Relaxed point defects in PtGe (Pnma)

Each is one defect in a periodic cell, named by the atoms that it adds and removes. Nearby atoms may have rearranged, and its site needn't be the most stable one. Unless it was free, the lattice is the bulk crystal's, which may come from another functional.

One interstitial He atom (Ge24HePt24), relaxed in r2SCAN with the lattice free:
49
Lattice="5.7745 3.7272 -6.1299 -0.0033 7.454 -12.2632 0.0004 11.1985 0.0106" pbc="T T T"
Ge 4.669 12.119 -14.789
Ge 4.687 15.856 -14.791
Ge 4.686 19.579 -14.791
Pt 2.82 13.991 -14.177
Pt 2.843 10.242 -14.15
Pt 2.864 17.718 -14.136
Pt 5.722 10.244 -13.458
Pt 5.717 13.988 -13.436
Pt 5.724 17.726 -13.441
Ge 1.774 8.377 -12.812
Ge 1.793 12.11 -12.805
Ge 1.759 15.869 -12.822
Ge 3.846 13.995 -11.826
Ge 3.944 10.238 -11.734
Ge 3.947 17.729 -11.72
Pt -0.001 8.393 -11.081
Pt 5.766 8.382 -11.074
Pt 0.01 12.129 -11.062
Pt 0.003 15.841 -11.075
Pt 2.877 8.388 -10.383
Pt 2.883 12.075 -10.392
Pt 2.872 15.902 -10.387
Ge 1.044 6.524 -9.741
Ge 1.046 10.252 -9.726
Ge 1.094 13.991 -9.736
He 4.558 13.993 -9.736
Ge 4.665 8.387 -8.662
Ge 4.658 12.04 -8.612
Ge 4.659 15.946 -8.611
Pt 2.83 6.543 -8.008
Pt 2.833 10.242 -8.004
Pt 2.795 13.99 -7.934
Pt 5.741 6.565 -7.29
Pt 5.734 10.217 -7.291
Pt 5.718 13.996 -7.317
Ge 1.781 4.679 -6.656
Ge 1.772 8.395 -6.659
Ge 1.78 12.102 -6.652
Ge 3.944 6.53 -5.586
Ge 3.947 10.253 -5.581
Ge 3.952 14 -5.58
Pt 0.001 8.353 -4.957
Pt 0.012 12.171 -4.945
Pt 2.886 4.664 -4.246
Pt 2.895 8.396 -4.244
Pt 2.905 12.127 -4.241
Ge 1.063 2.798 -3.602
Ge 1.035 6.524 -3.609
Ge 1.12 10.262 -3.623
